Relaxed structures: Pm-3m YMg(100) on Pm-3m LuPd(100)

4 cells of YMg(100) on 5 of LuPd(100), with [001] along [012]; the film is strained by −0.2% and −0.2% in the plane and +0.2% along its normal. The learned potential PET-MAD placed the film on the substrate, for up to three pairs of terminations. DFT then relaxed up to 6 Å on each side of the interface, with the rest of the substrate held and the rest of the film rigid, and the same atoms of each slab alone.

The interface (20 Lu, 16 Mg, 20 Pd and 16 Y atoms), relaxed in r2SCAN+rVV10:
72
Lattice="3.3955 6.791 0 -6.791 3.3955 0 0 0 40.32" pbc="T T F"
Lu -6.786 3.394 6.651
Lu -3.39 3.394 6.651
Lu 0.005 3.394 6.651
Lu -3.39 6.789 6.651
Lu 0.005 6.789 6.651
Pd -1.696 1.696 8.198
Pd -5.091 5.091 8.198
Pd -1.696 5.091 8.198
Pd 1.7 5.091 8.198
Pd -1.696 8.487 8.198
Lu -6.788 3.396 9.992
Lu -3.393 3.397 9.992
Lu 0.003 3.397 9.992
Lu -3.393 6.792 9.992
Lu 0.003 6.792 9.992
Pd -1.698 1.698 11.663
Pd -5.093 5.093 11.663
Pd -1.698 5.093 11.663
Pd 1.698 5.093 11.663
Pd -1.698 8.489 11.663
Lu 0 0 13.361
Lu -3.396 3.396 13.361
Lu 0 3.396 13.361
Lu -3.396 6.791 13.361
Lu 0 6.791 13.361
Pd -1.762 1.721 15.038
Pd -5.087 5.102 14.963
Pd 1.716 5.151 15.045
Pd -1.726 8.421 15.047
Pd -1.637 5.068 15.053
Lu -0.027 0.11 16.644
Lu -3.502 3.364 16.659
Lu 0.108 3.417 16.674
Lu -3.37 6.687 16.687
Lu -0.025 6.785 16.986
Pd -1.651 1.929 18.145
Pd -1.758 4.772 18.19
Pd 1.969 5.085 18.152
Pd -1.979 8.589 18.184
Pd -5.029 5.097 18.756
Y -0.54 0.436 20.122
Y -3.75 2.793 20.126
Y 0.478 4.017 20.127
Y -2.709 6.397 20.129
Mg -5.023 5.112 22.142
Mg 0.074 6.808 22.148
Mg -1.636 3.421 22.358
Mg -3.332 8.511 22.357
Y -0.786 0.905 24.103
Y -4.21 2.562 24.104
Y 0.947 4.271 24.105
Y -2.473 5.935 24.105
Mg -1.63 3.419 25.974
Mg -5.026 5.117 25.974
Mg 0.067 6.814 25.974
Mg -3.328 8.512 25.974
Y -0.781 0.872 27.88
Y -4.177 2.57 27.88
Y 0.916 4.268 27.88
Y -2.479 5.965 27.88
Mg -1.629 3.418 29.756
Mg -5.024 5.116 29.756
Mg 0.069 6.814 29.756
Mg -3.327 8.511 29.756
Y -0.782 0.87 31.671
Y -4.177 2.568 31.671
Y 0.916 4.266 31.671
Y -2.479 5.963 31.671
Mg -1.629 3.416 33.618
Mg -5.024 5.114 33.618
Mg 0.069 6.811 33.618
Mg -3.326 8.509 33.618

The strained slab of Pm-3m YMg(100) alone (16 Mg and 16 Y atoms), relaxed in r2SCAN+rVV10:
32
Lattice="3.3955 6.791 0 -6.791 3.3955 0 0 0 26.88" pbc="T T F"
Y -0.785 0.869 6.804
Y -4.181 2.567 6.804
Y 0.912 4.265 6.804
Y -2.483 5.962 6.804
Mg -1.633 3.418 8.635
Mg -5.029 5.116 8.635
Mg 0.064 6.813 8.635
Mg -3.331 8.511 8.635
Y -0.788 0.871 10.535
Y -4.184 2.568 10.535
Y 0.909 4.266 10.535
Y -2.486 5.964 10.535
Mg -1.635 3.416 12.432
Mg -5.031 5.114 12.432
Mg 0.062 6.812 12.432
Mg -3.333 8.509 12.432
Y -0.786 0.87 14.338
Y -4.182 2.567 14.338
Y 0.911 4.265 14.338
Y -2.484 5.963 14.338
Mg -1.634 3.416 16.214
Mg -5.029 5.113 16.214
Mg 0.064 6.811 16.214
Mg -3.332 8.509 16.214
Y -0.787 0.868 18.128
Y -4.182 2.565 18.128
Y 0.911 4.263 18.128
Y -2.484 5.961 18.128
Mg -1.634 3.413 20.076
Mg -5.029 5.111 20.076
Mg 0.064 6.809 20.076
Mg -3.331 8.507 20.076

The interface (20 Lu, 16 Mg, 20 Pd and 16 Y atoms), relaxed in r2SCAN+rVV10:
72
Lattice="3.3955 6.791 0 -6.791 3.3955 0 0 0 40.32" pbc="T T F"
Lu -6.786 3.394 7.057
Lu -3.39 3.394 7.057
Lu 0.005 3.394 7.057
Lu -3.39 6.789 7.057
Lu 0.005 6.789 7.057
Pd -1.696 1.696 8.604
Pd -5.091 5.091 8.604
Pd -1.696 5.091 8.604
Pd 1.7 5.091 8.604
Pd -1.696 8.487 8.604
Lu -6.788 3.396 10.398
Lu -3.393 3.397 10.398
Lu 0.003 3.397 10.398
Lu -3.393 6.792 10.398
Lu 0.003 6.792 10.398
Pd -1.698 1.698 12.07
Pd -5.093 5.093 12.07
Pd -1.698 5.093 12.07
Pd 1.698 5.093 12.07
Pd -1.698 8.489 12.07
Lu 0 0 13.767
Lu -3.396 3.396 13.767
Lu 0 3.396 13.767
Lu -3.396 6.791 13.767
Lu 0 6.791 13.767
Pd -1.647 1.653 15.428
Pd -5.083 5.13 15.441
Pd 1.729 5.076 15.439
Pd -1.737 8.44 15.428
Pd -1.779 5.155 15.464
Lu 0.02 6.782 17.018
Lu -3.323 3.34 17.063
Lu -6.677 3.403 17.065
Lu -0.106 3.447 17.069
Lu -3.611 6.788 17.377
Pd -1.534 1.482 18.578
Pd -1.724 8.417 18.551
Pd -1.691 5.439 18.659
Pd 1.168 4.964 18.93
Pd -4.31 4.171 19.341
Mg 0.768 2.43 19.919
Mg -3.652 9.538 20.05
Mg -1.928 3.504 20.217
Mg -0.029 7.301 20.153
Y -3 6.482 21.265
Y 0.557 4.818 21.939
Y -4.579 3.089 21.954
Y -1.145 1.352 22.283
Mg -2.06 4.075 23.766
Mg -5.279 5.69 23.813
Mg -0.501 7.268 23.763
Mg -3.652 8.855 23.802
Y -1.174 1.373 25.729
Y -4.57 3.071 25.729
Y 0.524 4.769 25.729
Y -2.872 6.467 25.729
Mg -2.023 3.92 27.635
Mg -5.418 5.618 27.635
Mg -0.325 7.316 27.635
Mg -3.721 9.013 27.635
Y -1.176 1.375 29.531
Y -4.572 3.072 29.531
Y 0.522 4.77 29.531
Y -2.874 6.468 29.531
Mg -2.021 3.922 31.43
Mg -5.417 5.619 31.43
Mg -0.324 7.317 31.43
Mg -3.719 9.015 31.43
Y -1.173 1.373 33.262
Y -4.569 3.07 33.262
Y 0.524 4.768 33.262
Y -2.871 6.466 33.262

The strained slab of Pm-3m YMg(100) alone (16 Mg and 16 Y atoms), relaxed in r2SCAN+rVV10:
32
Lattice="3.3955 6.791 0 -6.791 3.3955 0 0 0 26.88" pbc="T T F"
Mg -2.019 3.905 6.736
Mg -5.466 5.623 6.746
Mg -0.328 7.308 6.747
Mg -3.756 9.028 6.741
Y -4.588 3.071 8.742
Y -2.89 6.462 8.738
Y -1.196 1.379 8.753
Y 0.498 4.765 8.75
Mg -2.05 3.922 10.673
Mg -5.435 5.615 10.669
Mg -0.35 7.316 10.669
Mg -3.74 9.011 10.666
Y -1.197 1.373 12.547
Y -4.592 3.07 12.547
Y 0.501 4.768 12.547
Y -2.894 6.466 12.547
Mg -2.046 3.919 14.453
Mg -5.441 5.617 14.453
Mg -0.348 7.315 14.453
Mg -3.743 9.013 14.453
Y -1.199 1.374 16.349
Y -4.594 3.071 16.349
Y 0.499 4.769 16.349
Y -2.897 6.467 16.349
Mg -2.044 3.921 18.248
Mg -5.439 5.618 18.248
Mg -0.346 7.316 18.248
Mg -3.742 9.014 18.248
Y -1.196 1.372 20.08
Y -4.591 3.069 20.08
Y 0.502 4.767 20.08
Y -2.894 6.465 20.08

The interface (20 Lu, 16 Mg, 20 Pd and 16 Y atoms), relaxed in r2SCAN+rVV10:
72
Lattice="3.3955 6.791 0 -6.791 3.3955 0 0 0 40.96" pbc="T T F"
Pd -1.7 1.691 6.549
Pd -5.096 5.086 6.549
Pd -1.7 5.086 6.549
Pd 1.695 5.086 6.549
Pd -1.7 8.482 6.549
Lu -3.396 3.388 7.981
Lu 0 3.388 7.981
Lu -3.396 6.783 7.981
Lu 0 6.783 7.981
Lu -3.396 10.179 7.981
Pd -1.7 1.695 9.748
Pd -5.096 5.091 9.748
Pd -1.7 5.091 9.748
Pd 1.695 5.091 9.748
Pd -1.7 8.486 9.748
Lu 0 0 11.426
Lu -3.396 3.396 11.426
Lu 0 3.396 11.426
Lu -3.396 6.791 11.426
Lu 0 6.791 11.426
Pd -1.698 1.698 13.124
Pd -5.093 5.093 13.124
Pd -1.698 5.093 13.124
Pd 1.698 5.093 13.124
Pd -1.698 8.489 13.124
Lu -3.376 3.397 14.771
Lu -0.018 3.396 14.773
Lu -3.395 6.809 14.772
Lu 0.001 6.792 14.804
Lu -3.394 10.168 14.773
Pd -5.094 5.095 16.387
Pd -1.711 1.608 16.536
Pd 1.606 5.112 16.54
Pd -1.677 5.188 16.539
Pd -1.604 8.473 16.536
Lu -3.321 3.456 18.045
Lu -3.45 6.866 18.048
Lu -0.074 3.342 18.053
Lu -3.336 10.113 18.051
Lu 0.005 6.796 18.294
Y -1.098 1.283 20.929
Y 1.291 4.512 20.923
Y -2.274 5.513 20.919
Y -1.269 9.083 20.925
Mg -5.08 5.102 22.878
Mg 0.009 6.795 22.953
Mg -1.685 3.404 23.083
Mg -3.384 8.493 23.083
Y -0.818 0.823 24.838
Y -4.2 2.572 24.838
Y 0.829 4.232 24.84
Y -2.554 5.981 24.84
Mg -1.686 3.402 26.707
Mg -5.081 5.1 26.707
Mg 0.012 6.798 26.707
Mg -3.383 8.495 26.707
Y -0.837 0.855 28.613
Y -4.232 2.553 28.613
Y 0.861 4.251 28.613
Y -2.535 5.949 28.613
Mg -1.684 3.401 30.489
Mg -5.08 5.099 30.489
Mg 0.014 6.797 30.489
Mg -3.382 8.495 30.489
Y -0.837 0.853 32.403
Y -4.232 2.551 32.403
Y 0.861 4.249 32.403
Y -2.535 5.947 32.403
Mg -1.684 3.399 34.351
Mg -5.08 5.097 34.351
Mg 0.014 6.795 34.351
Mg -3.382 8.492 34.351

The slab of Pm-3m LuPd(100) alone (20 Lu and 20 Pd atoms), relaxed in r2SCAN+rVV10:
40
Lattice="3.3955 6.791 0 -6.791 3.3955 0 0 0 25.6" pbc="T T F"
Pd -1.7 1.691 7.006
Pd -5.096 5.086 7.006
Pd -1.7 5.086 7.006
Pd 1.695 5.086 7.006
Pd -1.7 8.482 7.006
Lu -3.396 3.388 8.437
Lu 0 3.388 8.437
Lu -3.396 6.783 8.437
Lu 0 6.783 8.437
Lu -3.396 10.179 8.437
Pd -1.7 1.695 10.204
Pd -5.096 5.091 10.204
Pd -1.7 5.091 10.204
Pd 1.695 5.091 10.204
Pd -1.7 8.486 10.204
Lu 0 0 11.883
Lu -3.396 3.396 11.883
Lu 0 3.396 11.883
Lu -3.396 6.791 11.883
Lu 0 6.791 11.883
Pd -1.698 1.698 13.58
Pd -5.093 5.093 13.58
Pd -1.698 5.093 13.58
Pd 1.698 5.093 13.58
Pd -1.698 8.489 13.58
Lu 0 0 15.234
Lu -3.395 3.396 15.234
Lu 0 3.396 15.234
Lu -3.395 6.791 15.234
Lu 0 6.791 15.234
Pd -1.698 1.698 17.069
Pd -5.093 5.093 17.069
Pd -1.698 5.093 17.069
Pd 1.698 5.093 17.069
Pd -1.698 8.489 17.069
Lu 0 0 18.546
Lu -3.395 3.395 18.546
Lu 0.001 3.395 18.546
Lu -3.395 6.791 18.546
Lu 0.001 6.791 18.546
